Relaxed point defects in CsTmW2O8 (C2/c)

Each is one defect in a periodic cell, named by the atoms that it adds and removes. Nearby atoms may have rearranged, and its site needn't be the most stable one. Unless it was free, the lattice is the bulk crystal's, which may come from another functional.

O in place of one Cs atom (Cs7O65Tm8W16, charge -3), loosely relaxed in r2SCAN:
96
Lattice="-10.742 0 -0.0714 -0.8704 0 -11.5169 4.9358 -10.4673 -5.7228" pbc="T T T"
O 1.83 -9.762 -16.863
O -0.771 -9.628 -16.038
W -5.589 -10.453 -15.939
Tm -2.395 -8.121 -15.753
O -4.107 -9.506 -15.56
O -0.215 -6.882 -15.156
O -6.775 -9.749 -14.831
O -3.426 -6.377 -14.685
O 1.322 -9.28 -14.208
O -6.141 -5.934 -14.099
O -1.912 -8.794 -13.634
O 1.972 -6.036 -13.251
W -2.911 -5.235 -13.141
W 2.779 -10.179 -12.967
Cs 0.328 -3.216 -12.957
Tm 0.319 -7.655 -12.917
W -7.25 -5.181 -12.92
W -1.792 -10.414 -12.76
O -1.383 -6.062 -12.724
O -6.566 -9.228 -12.375
O -2.732 -3.595 -12.291
O 2.024 -8.536 -12.029
O -4.005 -5.986 -11.962
O -9.176 -0.699 -11.928
O -5.866 -4.06 -11.802
O -0.517 -9.32 -11.624
O -6.692 -6.317 -11.394
O -8.6 -4.477 -11.198
O -1.173 -1.146 -11.248
O -3.171 -9.756 -11.133
O 0.564 -6.672 -10.831
O -4.341 -1.683 -10.775
Tm 3.407 -8.219 -10.425
W -5.33 -5.275 -10.294
O -0.462 -4.159 -10.292
O -5.732 -9.693 -10.17
Cs -2.171 -7.297 -10.116
Tm -2.234 -2.8 -10.083
Cs -7.391 -2.022 -10.083
W 0.996 -5.184 -9.943
O -3.822 -4.384 -9.881
W -4.164 -0.04 -9.904
O 1.696 -9.571 -9.655
O -5.122 -6.881 -9.443
O -10.251 -1.551 -9.353
O -6.411 -4.519 -9.087
O -0.924 -9.788 -8.992
O 2.359 -6.324 -8.901
O -2.874 -1.078 -8.817
O -9.15 -4.03 -8.461
O -3.633 -9.334 -8.391
O -0.339 -5.931 -8.279
O -5.6 -0.672 -8.226
O -1.817 -3.721 -8.007
O -6.799 -8.83 -7.88
O -2.95 -6.236 -7.479
O -8.209 -0.871 -7.47
W -7.804 -5.189 -7.446
W -2.231 -10.442 -7.315
Tm -4.723 -7.638 -7.29
Cs 0.896 -8.41 -7.19
Cs -4.559 -3.103 -7.216
Tm -9.932 -2.289 -7.22
W -1.491 -5.241 -7.097
W 4.072 -10.448 -6.97
O -6.305 -6.11 -7.034
O -1.007 -1.184 -7.007
O -7.545 -3.608 -6.547
O -1.951 -8.904 -6.409
O 1.839 -5.927 -6.171
O -3.372 -0.546 -6.075
O -5.306 -9.334 -5.964
O -0.111 -4.1 -6.017
O -0.87 -6.399 -5.571
O -6.14 -1.162 -5.558
O -2.807 -4.557 -5.431
O -4.236 -6.822 -5.154
O -9.323 -1.687 -5.051
O -5.408 -4.306 -4.644
W 0.471 -5.271 -4.503
W -4.687 -0.022 -4.474
Cs -7.072 -7.27 -4.375
Tm -7.114 -2.854 -4.406
Cs -1.619 -2.041 -4.333
W -3.942 -5.287 -4.248
O -8.755 -4.382 -4.158
W -9.132 -0.057 -4.183
O -4.489 -1.607 -3.592
O -0.623 -4.525 -3.312
O -7.79 -1.161 -3.102
O -3.347 -4.096 -2.738
O -10.5 -0.764 -2.476
O -6.605 -3.597 -2.274
O -2.382 -0.856 -1.691
Tm -3.992 -2.38 -1.453
O -5.695 -0.944 -1.188

O in place of one Cs atom (Cs7O65Tm8W16, charge +2, atomic moments summing to 0.9 μB), loosely relaxed in r2SCAN:
96
Lattice="-10.742 0 -0.0714 -0.8704 0 -11.5169 4.9358 -10.4673 -5.7228" pbc="T T T"
O 1.774 -9.77 -16.847
O -0.827 -9.615 -16.092
Tm -2.522 -8.183 -15.854
O -4.173 -9.582 -15.568
O -0.124 -6.787 -15.124
O -3.335 -6.364 -14.775
O -6.774 -9.74 -14.737
O 1.239 -9.304 -14.167
O -5.889 -6.189 -13.763
O -1.94 -8.783 -13.704
W -2.586 -5.073 -13.505
O 2.056 -6.213 -13.17
W 2.639 -10.391 -13.047
Tm 0.281 -7.693 -12.98
O -5.039 -6.947 -13.012
Cs 0.353 -3.12 -12.952
W -1.839 -10.393 -12.823
O -1.408 -6.165 -12.741
W -7.498 -5.103 -12.522
O -4.174 -6.204 -12.274
O -2.693 -3.702 -12.318
O 2.833 -8.83 -12.149
O -9.256 -0.713 -11.956
O -0.468 -9.308 -11.699
O -5.836 -4.146 -11.729
O -6.72 -6.375 -11.251
O -1.246 -1.166 -11.272
O -3.191 -9.746 -11.209
O -8.608 -4.484 -11.185
O 0.736 -6.753 -10.843
O -4.415 -1.685 -10.789
O -5.787 -9.651 -10.373
O -0.464 -4.272 -10.327
Cs -2.206 -7.299 -10.16
W -5.363 -5.297 -10.183
W -10.616 -0.013 -10.205
Tm -2.239 -2.818 -10.119
Cs -7.442 -1.996 -10.103
Tm 3.365 -8.189 -10.025
O -3.777 -4.515 -9.939
W -4.257 -0.045 -9.932
O 1.613 -9.583 -9.783
W 0.883 -5.308 -9.79
O -5.152 -6.915 -9.367
O -10.383 -1.608 -9.369
O -0.994 -9.774 -9.029
O -6.41 -4.499 -8.989
O 2.387 -6.377 -8.835
O -2.908 -1.131 -8.84
O -3.706 -9.357 -8.464
O -9.102 -4.076 -8.485
O -0.295 -5.943 -8.313
O -5.636 -0.666 -8.268
O -1.725 -3.688 -8.014
O 3.839 -8.845 -7.854
O -2.91 -6.194 -7.508
O -8.232 -0.874 -7.54
W -2.338 -10.463 -7.352
W -7.734 -5.203 -7.411
Tm -9.894 -2.29 -7.257
Cs 0.826 -8.466 -7.189
Tm -4.639 -7.708 -7.25
Cs -4.586 -3.104 -7.237
W -1.48 -5.22 -7.093
O -6.285 -6.147 -6.983
O -0.865 -0.928 -6.909
O -2.108 -8.879 -6.481
O -7.519 -3.645 -6.502
O -3.46 -0.654 -6.167
O 1.85 -5.939 -6.108
O -5.39 -9.358 -5.959
O -0.079 -4.081 -6.012
O -0.832 -6.38 -5.593
O -6.191 -1.132 -5.6
O -2.77 -4.505 -5.51
O -4.102 -6.879 -5.152
O -9.375 -1.653 -5.124
W 0.652 -5.307 -4.642
O -5.407 -4.466 -4.574
W -4.814 -0.038 -4.491
Tm -6.995 -2.822 -4.372
Cs -6.981 -7.295 -4.306
W -3.843 -5.294 -4.326
Cs -1.658 -1.993 -4.35
W -9.193 -0.035 -4.285
O -8.724 -4.312 -4.15
O -4.635 -1.656 -3.636
O -0.577 -4.475 -3.307
O -7.852 -1.169 -3.152
O -3.36 -4.139 -2.771
O 0.161 -0.725 -2.466
O -6.548 -3.754 -2.205
O -2.441 -0.914 -1.686
Tm -4.1 -2.391 -1.468
W -0.935 0 -1.271
O -5.787 -0.955 -1.236

O in place of one Cs atom (Cs7O65Tm8W16, charge -2, atomic moments summing to 0.9 μB), loosely relaxed in r2SCAN:
96
Lattice="-10.742 0 -0.0714 -0.8704 0 -11.5169 4.9358 -10.4673 -5.7228" pbc="T T T"
O 1.815 -9.763 -16.853
O -0.785 -9.635 -16.05
W -5.601 -10.457 -15.94
Tm -2.418 -8.111 -15.758
O -4.124 -9.506 -15.56
O -0.214 -6.884 -15.15
O -6.783 -9.749 -14.835
O -3.423 -6.374 -14.683
O 1.288 -9.297 -14.188
O -6.135 -5.939 -14.093
O -1.899 -8.793 -13.639
O 1.972 -6.057 -13.251
W -2.911 -5.236 -13.137
W 2.705 -10.255 -12.994
Cs 0.33 -3.215 -12.957
Tm 0.314 -7.618 -12.942
W -7.249 -5.195 -12.917
W -1.777 -10.409 -12.769
O -1.379 -6.068 -12.728
O -6.679 -9.092 -12.383
O -2.733 -3.599 -12.281
O 2.132 -8.544 -12.048
O -4.004 -5.993 -11.962
O -9.196 -0.706 -11.922
O -5.867 -4.07 -11.797
O -0.457 -9.316 -11.648
O -6.702 -6.323 -11.38
O -1.187 -1.147 -11.255
O -8.607 -4.492 -11.199
O -3.138 -9.755 -11.137
O 0.602 -6.715 -10.838
O -4.343 -1.688 -10.757
Tm -7.314 -8.168 -10.309
W -5.334 -5.281 -10.295
O -0.47 -4.2 -10.307
O -5.713 -9.673 -10.215
Cs -2.168 -7.285 -10.118
Tm -2.224 -2.823 -10.087
Cs -7.4 -2.032 -10.089
W 0.994 -5.209 -9.95
O -3.819 -4.402 -9.874
W -4.191 -0.04 -9.912
O 1.684 -9.566 -9.692
O -5.163 -6.901 -9.442
O -10.261 -1.556 -9.35
O -6.413 -4.524 -9.088
O -0.938 -9.768 -8.983
O 2.376 -6.354 -8.9
O -2.859 -1.078 -8.796
O -9.143 -4.055 -8.478
O -3.637 -9.335 -8.396
O -0.337 -5.929 -8.278
O -5.593 -0.681 -8.231
O -1.786 -3.687 -7.99
O 3.923 -8.832 -7.845
O -2.947 -6.213 -7.485
O -8.192 -0.867 -7.476
W -7.799 -5.195 -7.442
W -2.255 -10.444 -7.302
Tm -4.705 -7.631 -7.282
Cs 0.881 -8.411 -7.178
Cs -4.578 -3.135 -7.227
Tm -9.881 -2.314 -7.233
W -1.482 -5.229 -7.096
W 4.071 -10.45 -6.982
O -6.298 -6.106 -7.027
O -0.92 -1.061 -6.985
O -7.567 -3.601 -6.552
O -1.974 -8.902 -6.404
O 1.845 -5.934 -6.172
O -3.372 -0.589 -6.106
O -5.323 -9.333 -5.975
O -0.095 -4.093 -6.015
O -0.869 -6.39 -5.573
O -6.128 -1.147 -5.55
O -2.802 -4.548 -5.427
O -4.223 -6.819 -5.155
O -9.316 -1.678 -5.066
O -5.405 -4.305 -4.64
W 0.474 -5.269 -4.501
Cs -7.063 -7.274 -4.372
Tm -7.112 -2.864 -4.397
W -4.727 -0.014 -4.448
Cs -1.617 -2.043 -4.335
W -3.937 -5.283 -4.247
O -8.751 -4.383 -4.157
W -9.119 -0.052 -4.2
O -4.491 -1.598 -3.582
O -0.619 -4.523 -3.312
O -7.791 -1.156 -3.108
O -3.344 -4.095 -2.732
O -10.508 -0.756 -2.497
O -6.611 -3.609 -2.267
O -2.385 -0.858 -1.687
Tm -3.998 -2.384 -1.447
O -5.71 -0.94 -1.19

O in place of one Tm atom (Cs8O65Tm7W16, charge +1), loosely relaxed in r2SCAN:
96
Lattice="-10.742 0 -0.0714 -0.8704 0 -11.5169 4.9358 -10.4673 -5.7228" pbc="T T T"
O -0.897 -9.624 -16.104
Tm -2.507 -8.134 -15.874
O -4.264 -9.576 -15.641
O -0.237 -6.983 -15.316
O 3.889 -9.773 -14.738
O -3.428 -6.326 -14.743
O 1.229 -9.409 -14.199
O -6.033 -5.878 -14.076
O -2.308 -8.95 -13.782
W -2.951 -4.886 -13.35
O -8.633 -5.898 -13.268
W 2.522 -10.376 -13.073
Cs -5.038 -8.358 -12.994
O -0.466 -7.191 -12.981
Cs 0.46 -3.174 -12.905
W -7.14 -5.142 -12.837
O 0.219 -8.029 -12.442
O 2.921 -8.883 -12.175
O -2.384 -3.61 -12.231
O -3.645 -5.935 -12.116
O -0.593 -9.182 -11.784
O -5.731 -4.046 -11.691
O -6.562 -6.313 -11.34
O -1.289 -1.143 -11.344
O -3.236 -9.777 -11.217
O -8.485 -4.518 -11.094
O -4.571 -1.646 -10.843
O 1.073 -6.94 -10.504
O -5.83 -9.562 -10.383
O -0.398 -4.456 -10.343
W -10.704 -0.016 -10.306
W -5.263 -5.185 -10.171
Cs -7.537 -2.011 -10.153
Tm 3.225 -8.037 -10.06
Cs -2.06 -7.214 -10.145
Tm -1.986 -2.848 -10.029
W -4.318 -0.06 -9.971
O 1.605 -9.599 -9.803
W 1.145 -5.264 -9.844
O -3.703 -4.362 -9.84
O -10.531 -1.661 -9.472
O -5.061 -6.822 -9.374
O -1.012 -9.719 -9.101
O -6.334 -4.442 -8.97
O -2.969 -1.196 -8.888
O 2.545 -6.313 -8.713
O -3.763 -9.289 -8.512
O -9.099 -4.075 -8.394
O -5.746 -0.702 -8.281
O -0.289 -5.935 -8.187
O 3.743 -8.847 -7.923
O -1.524 -3.58 -7.882
O -8.375 -0.998 -7.558
O -2.943 -6.088 -7.508
W -2.446 -10.352 -7.388
Tm -4.65 -7.623 -7.296
W -7.724 -5.163 -7.278
Cs 0.798 -8.396 -7.189
Cs -4.527 -3.123 -7.189
Tm 0.625 -2.394 -7.206
W -6.948 -0.009 -7.166
W 3.929 -10.451 -7.056
W -1.447 -5.226 -7.039
O -0.967 -0.938 -6.968
O -6.257 -6.104 -6.891
O -2.256 -8.757 -6.516
O -7.473 -3.58 -6.413
O -3.581 -0.604 -6.153
O -5.471 -9.323 -6.014
O 1.847 -5.89 -6.037
O -0.107 -4.096 -5.831
O -0.892 -6.37 -5.563
O -6.205 -1.018 -5.594
O 2.584 -9.79 -5.378
O -2.827 -4.566 -5.361
O -4.263 -6.872 -5.185
O -9.527 -1.622 -5.138
O -5.408 -4.318 -4.598
W 0.564 -5.311 -4.464
W -4.806 -0.072 -4.481
Cs -1.699 -2.047 -4.353
W -3.983 -5.383 -4.263
Tm -7.029 -2.838 -4.315
W -9.289 -0.034 -4.284
Cs -7.161 -7.318 -4.204
O -8.734 -4.365 -4.038
O -4.654 -1.617 -3.587
O -7.9 -1.109 -3.174
O -0.524 -4.734 -3.011
O -3.389 -3.922 -2.645
O 0.12 -0.71 -2.52
O -6.397 -3.468 -2.129
O -2.503 -0.912 -1.735
Tm -4.33 -2.238 -1.386
O -5.846 -0.726 -1.229
O -8.461 -0.655 -0.487

O in place of one Tm atom (Cs8O65Tm7W16, charge -1), loosely relaxed in r2SCAN:
96
Lattice="-10.742 0 -0.0714 -0.8704 0 -11.5169 4.9358 -10.4673 -5.7228" pbc="T T T"
O 1.67 -9.762 -16.789
O -0.935 -9.572 -16.073
Tm -2.561 -8.028 -15.848
O -4.266 -9.577 -15.632
O -0.25 -6.902 -15.304
O 3.872 -9.77 -14.716
O -3.369 -6.338 -14.608
O -6.053 -5.92 -14.057
O 1.068 -9.363 -13.932
O -2.314 -8.99 -13.77
O -8.648 -5.876 -13.311
W -2.796 -5.152 -13.088
O 0.324 -8.539 -12.968
Cs -5.018 -8.361 -12.986
Cs 0.387 -3.24 -12.942
W -7.148 -5.158 -12.847
O -1.323 -5.942 -12.651
O 2.972 -8.946 -12.174
O -2.642 -3.52 -12.226
O -0.41 -9.371 -11.996
O -3.917 -5.904 -11.887
O -5.791 -4.032 -11.683
O -6.598 -6.339 -11.336
O -1.3 -1.117 -11.322
O -3.189 -9.79 -11.218
O -8.506 -4.512 -11.14
O -4.664 -1.597 -10.884
O 1.065 -6.926 -10.574
O -5.793 -9.549 -10.366
O -0.395 -4.402 -10.34
W -10.701 -0.011 -10.291
Cs -1.975 -7.276 -10.227
W -5.205 -5.233 -10.222
Cs -7.543 -2.064 -10.18
Tm 3.203 -8.027 -10.073
Tm -1.987 -2.892 -10.103
W -4.419 -0.096 -9.967
W 1.139 -5.284 -9.892
O 1.616 -9.604 -9.844
O -3.713 -4.3 -9.806
O -10.508 -1.64 -9.462
O -5.003 -6.83 -9.353
O -0.986 -9.762 -9.146
O -6.318 -4.501 -9.019
O -2.996 -1.064 -8.88
O 2.545 -6.334 -8.756
O -3.729 -9.307 -8.493
O -9.049 -4.092 -8.449
O -5.742 -0.755 -8.343
O -0.268 -5.93 -8.242
O 3.705 -8.835 -7.916
O -1.536 -3.551 -7.944
O -2.913 -6.066 -7.533
O -8.356 -1.029 -7.55
W -2.407 -10.409 -7.376
W -7.668 -5.192 -7.334
Tm -10.009 -2.464 -7.289
W -2.293 -0.006 -7.303
Cs 0.783 -8.397 -7.194
Tm -4.518 -7.577 -7.218
Cs -4.546 -3.169 -7.22
W -6.914 -0.04 -7.182
W -1.406 -5.189 -7.09
W 3.937 -10.417 -7.048
O -6.183 -6.121 -6.905
O -0.839 -0.969 -6.929
O -2.217 -8.799 -6.516
O -7.465 -3.589 -6.469
O 1.911 -5.916 -6.12
O -3.449 -0.736 -6.139
O -5.457 -9.3 -5.998
O -0.054 -4.095 -5.973
O -0.901 -6.338 -5.606
O -6.19 -1.077 -5.606
O -2.774 -4.5 -5.406
O -4.021 -6.867 -5.063
O -9.493 -1.618 -5.117
O -5.375 -4.35 -4.625
W 0.525 -5.272 -4.458
W -4.78 -0.101 -4.523
Tm -7.05 -2.905 -4.333
Cs -1.643 -2.068 -4.294
W -9.25 -0.023 -4.276
Cs -7.144 -7.269 -4.214
W -3.866 -5.246 -4.198
O -8.692 -4.366 -4.091
O -4.58 -1.632 -3.623
O -0.588 -4.507 -3.283
O -7.886 -1.129 -3.167
O -3.316 -4.033 -2.738
O 0.129 -0.685 -2.496
O -6.367 -3.489 -2.186
O -2.507 -0.849 -1.703
Tm -4.197 -2.412 -1.486
O -5.816 -0.804 -1.266
O -8.449 -0.685 -0.473

O in place of one Tm atom (Cs8O65Tm7W16, charge -3), loosely relaxed in r2SCAN:
96
Lattice="-10.742 0 -0.0714 -0.8704 0 -11.5169 4.9358 -10.4673 -5.7228" pbc="T T T"
O -0.871 -9.658 -16.099
Tm -2.418 -8.092 -15.807
O -4.205 -9.567 -15.628
O -6.797 -9.79 -14.825
O -3.4 -6.373 -14.655
O 1.3 -9.449 -14.224
O -6.004 -5.952 -14.06
O -2.229 -8.954 -13.717
O -8.543 -6.037 -13.298
W -2.924 -5.084 -13.16
W 2.54 -10.444 -13.076
Cs -5.006 -8.438 -12.974
Cs 0.385 -3.229 -12.939
O -0.057 -6.09 -12.827
W -7.114 -5.203 -12.841
O -1.393 -5.881 -12.646
O -2.76 -3.469 -12.26
O 2.94 -8.949 -12.165
O -3.952 -5.92 -11.931
O -0.603 -9.457 -11.662
O -5.778 -4.052 -11.673
O -6.589 -6.378 -11.312
O -1.259 -1.15 -11.327
O -8.508 -4.546 -11.151
O -3.238 -9.805 -11.143
O -4.509 -1.66 -10.833
O 1.059 -6.974 -10.49
O -5.828 -9.564 -10.334
O -0.41 -4.413 -10.337
W -10.626 -0.034 -10.303
Cs -1.982 -7.309 -10.248
W -5.22 -5.268 -10.214
Tm 3.133 -8.087 -10.081
Tm -2.081 -2.888 -10.114
Cs -7.464 -2.056 -10.115
W -4.277 -0.065 -9.951
W 1.123 -5.295 -9.895
O 1.581 -9.686 -9.788
O -3.702 -4.384 -9.806
O -10.4 -1.64 -9.452
O -4.996 -6.865 -9.354
O -1.038 -9.773 -8.996
O -6.316 -4.521 -9.012
O -2.927 -1.253 -8.894
O 2.551 -6.338 -8.752
O -3.74 -9.333 -8.439
O -9.07 -4.101 -8.446
O -5.654 -0.725 -8.28
O -0.275 -5.958 -8.246
O -1.582 -3.601 -7.957
O 3.734 -8.848 -7.91
O -2.924 -6.126 -7.539
O -8.274 -0.993 -7.464
W -2.367 -10.429 -7.356
W -7.705 -5.207 -7.319
Tm -9.983 -2.384 -7.267
Cs 0.797 -8.417 -7.187
Tm -4.577 -7.616 -7.247
Cs -4.559 -3.178 -7.215
W -1.428 -5.217 -7.106
W -6.785 0.001 -7.097
W 3.936 -10.436 -7.028
O -0.906 -0.975 -6.993
O -6.216 -6.137 -6.904
O -2.152 -8.843 -6.474
O -7.502 -3.618 -6.449
O -3.521 -0.715 -6.174
O 1.875 -5.945 -6.112
O -5.424 -9.328 -6.016
O -0.068 -4.106 -5.973
O -0.935 -6.347 -5.613
O -6.239 -1.256 -5.569
O 2.617 -9.782 -5.38
O -2.81 -4.544 -5.415
O -4.127 -6.894 -5.123
O -9.555 -1.634 -5.089
O -5.405 -4.409 -4.624
W 0.49 -5.285 -4.457
W -4.897 -0.067 -4.499
Tm -6.997 -2.897 -4.301
Cs -1.718 -2.046 -4.339
Cs -7.166 -7.312 -4.212
W -3.906 -5.331 -4.237
W -9.289 -0.052 -4.226
O -8.727 -4.406 -4.08
O 0.557 -6.961 -3.865
O -4.727 -1.689 -3.621
O -0.645 -4.527 -3.278
O -7.905 -1.159 -3.131
O -3.347 -4.051 -2.741
O 0.118 -0.721 -2.489
O -6.411 -3.552 -2.164
O -2.5 -0.863 -1.739
Tm -4.16 -2.382 -1.446
O -5.809 -0.869 -1.199
O -8.418 -0.71 -0.447

O in place of one Tm atom (Cs8O65Tm7W16, charge -5), loosely relaxed in r2SCAN:
96
Lattice="-10.742 0 -0.0714 -0.8704 0 -11.5169 4.9358 -10.4673 -5.7228" pbc="T T T"
O 1.84 -9.794 -16.787
O -0.78 -9.878 -16.59
O -4.063 -9.499 -15.586
Tm -2.147 -8.16 -15.606
W 0.582 -10.466 -15.534
O -6.651 -9.79 -14.766
O -3.419 -6.33 -14.67
O -0.707 -9.252 -14.427
O 1.564 -9.435 -14.202
O -6.121 -5.898 -14.072
O -2.516 -8.661 -13.313
O 2.017 -5.975 -13.235
W -2.904 -5.163 -13.157
W -1.615 -10.214 -12.987
Cs 0.314 -3.2 -12.955
Cs -5.084 -8.398 -12.916
W -7.266 -5.146 -12.886
O -1.375 -5.829 -12.69
O -2.81 -3.49 -12.306
O 3.002 -9 -12.087
O -3.986 -5.939 -11.944
O -9.221 -0.689 -11.92
O -0.465 -9.37 -11.68
O -5.84 -4.051 -11.731
O -6.696 -6.348 -11.358
O -8.574 -4.462 -11.179
O -1.169 -1.141 -11.233
O -3.256 -9.714 -10.978
O -4.336 -1.703 -10.732
O 0.936 -6.838 -10.597
O -0.472 -4.311 -10.356
Cs -1.996 -7.282 -10.274
W -5.318 -5.281 -10.271
O -5.858 -9.6 -10.242
W -10.468 -0.006 -10.243
Tm 3.227 -8.089 -10.062
Tm -2.29 -2.822 -10.14
Cs -7.374 -2.032 -10.14
W 1.039 -5.211 -9.917
O 1.614 -9.596 -9.782
O -3.785 -4.455 -9.839
O -5.173 -6.9 -9.4
O -10.156 -1.566 -9.369
O -6.382 -4.499 -9.062
O -1.002 -9.761 -8.995
O 2.485 -6.31 -8.782
O -2.81 -1.249 -8.792
O -9.091 -4.046 -8.479
O -3.715 -9.298 -8.347
O -0.297 -5.917 -8.274
O -5.491 -0.958 -8.316
O -1.798 -3.697 -8.021
O 3.839 -8.761 -7.763
O -2.942 -6.219 -7.515
O -8.061 -0.801 -7.52
W -7.753 -5.154 -7.382
W -2.288 -10.408 -7.318
W -2.275 -0.046 -7.314
Cs 0.867 -8.378 -7.223
Tm -4.69 -7.606 -7.227
Cs -4.582 -3.221 -7.208
Tm -9.676 -2.252 -7.219
W -1.48 -5.226 -7.118
W 3.953 -10.378 -6.858
O -6.241 -6.021 -6.939
O -0.752 -1.007 -6.928
O -7.619 -3.515 -6.529
O -1.995 -8.877 -6.425
O 1.872 -5.902 -6.147
O -0.088 -4.048 -6.064
O -3.434 -0.754 -6.125
O -5.331 -9.294 -5.928
O -0.906 -6.332 -5.602
O -6.181 -1.135 -5.589
O -2.818 -4.532 -5.427
O -4.283 -6.782 -5.119
O -9.398 -1.632 -5.035
O -5.432 -4.275 -4.631
W 0.466 -5.188 -4.531
W -4.842 -0.05 -4.5
Tm -7.091 -2.773 -4.377
Cs -1.649 -1.989 -4.281
Cs -7.167 -7.291 -4.236
W -3.957 -5.242 -4.231
O -8.751 -4.307 -4.155
W -9.263 -0.019 -4.123
O 0.641 -6.827 -3.834
O -4.609 -1.623 -3.595
O -0.651 -4.456 -3.341
O -7.887 -1.131 -3.088
O -3.379 -4.019 -2.76
O 0.133 -0.663 -2.352
O -6.598 -3.553 -2.239
O -2.46 -0.798 -1.685
Tm -4.017 -2.348 -1.382
O -5.788 -0.967 -1.251

O in place of one Tm atom (Cs8O65Tm7W16, charge -2, atomic moments summing to 0.9 μB), loosely relaxed in r2SCAN:
96
Lattice="-10.742 0 -0.0714 -0.8704 0 -11.5169 4.9358 -10.4673 -5.7228" pbc="T T T"
O -0.865 -9.666 -16.105
Tm -2.421 -8.125 -15.815
O -4.215 -9.573 -15.63
O -6.806 -9.782 -14.827
O -3.402 -6.385 -14.668
O 1.291 -9.446 -14.231
O -5.992 -5.932 -14.047
O -2.233 -8.962 -13.737
O -8.557 -5.939 -13.292
W -2.912 -5.07 -13.199
W 2.53 -10.42 -13.071
O -0.149 -6.348 -13.12
Cs -5.004 -8.437 -12.975
Cs 0.424 -3.226 -12.936
W -7.094 -5.171 -12.826
O -1.418 -6.226 -12.697
O 2.934 -8.916 -12.175
O -2.504 -3.614 -12.226
O -3.9 -5.89 -11.965
O -0.617 -9.437 -11.668
O -5.749 -4.037 -11.668
O -6.571 -6.351 -11.317
O -1.26 -1.157 -11.327
O -3.247 -9.808 -11.144
O -8.48 -4.511 -11.13
O -4.494 -1.67 -10.857
O 1.046 -6.908 -10.582
O -0.394 -4.417 -10.351
O -5.839 -9.567 -10.341
W -10.641 -0.032 -10.305
Cs -2.019 -7.315 -10.173
W -5.223 -5.236 -10.192
Tm 3.146 -8.083 -10.089
Tm -2.028 -2.873 -10.056
Cs -7.479 -2.031 -10.105
W -4.273 -0.081 -9.959
W 1.141 -5.271 -9.889
O 1.56 -9.638 -9.793
O -3.692 -4.37 -9.81
O -10.434 -1.647 -9.452
O -5.005 -6.846 -9.357
O -1.054 -9.766 -8.997
O -6.316 -4.499 -8.991
O -2.931 -1.247 -8.885
O 2.532 -6.343 -8.753
O -3.759 -9.324 -8.447
O -9.068 -4.091 -8.418
O -5.654 -0.727 -8.279
O -0.277 -5.957 -8.244
O 3.717 -8.87 -7.916
O -1.565 -3.6 -7.931
O -2.929 -6.115 -7.522
O -8.281 -0.993 -7.466
W -2.398 -10.402 -7.361
Tm -4.602 -7.62 -7.255
W -7.716 -5.201 -7.305
Tm -10 -2.365 -7.262
Cs 0.794 -8.421 -7.185
Cs -4.545 -3.167 -7.19
W -1.425 -5.228 -7.092
W -6.79 0 -7.104
W 3.926 -10.455 -7.032
O -0.917 -0.954 -6.988
O -6.234 -6.145 -6.904
O -2.186 -8.819 -6.476
O -7.484 -3.63 -6.424
O -3.528 -0.685 -6.164
O 1.865 -5.94 -6.093
O -5.439 -9.333 -6.019
O -0.071 -4.105 -5.945
O -0.922 -6.357 -5.602
O -6.239 -1.24 -5.569
O 2.617 -9.792 -5.389
O -2.803 -4.562 -5.38
O -4.174 -6.886 -5.135
O -9.56 -1.64 -5.094
O -5.389 -4.388 -4.593
W 0.508 -5.274 -4.461
W -4.904 -0.039 -4.506
Tm -6.981 -2.87 -4.301
Cs -1.722 -2.048 -4.343
Cs -7.16 -7.312 -4.197
W -3.916 -5.36 -4.231
W -9.302 -0.058 -4.234
O -8.727 -4.395 -4.072
O 0.588 -6.954 -3.854
O -4.727 -1.667 -3.625
O -0.618 -4.568 -3.216
O -7.914 -1.152 -3.132
O -3.302 -4.037 -2.686
O 0.118 -0.732 -2.49
O -6.362 -3.507 -2.142
O -2.494 -0.922 -1.731
Tm -4.264 -2.322 -1.467
O -5.829 -0.826 -1.192
O -8.435 -0.699 -0.454
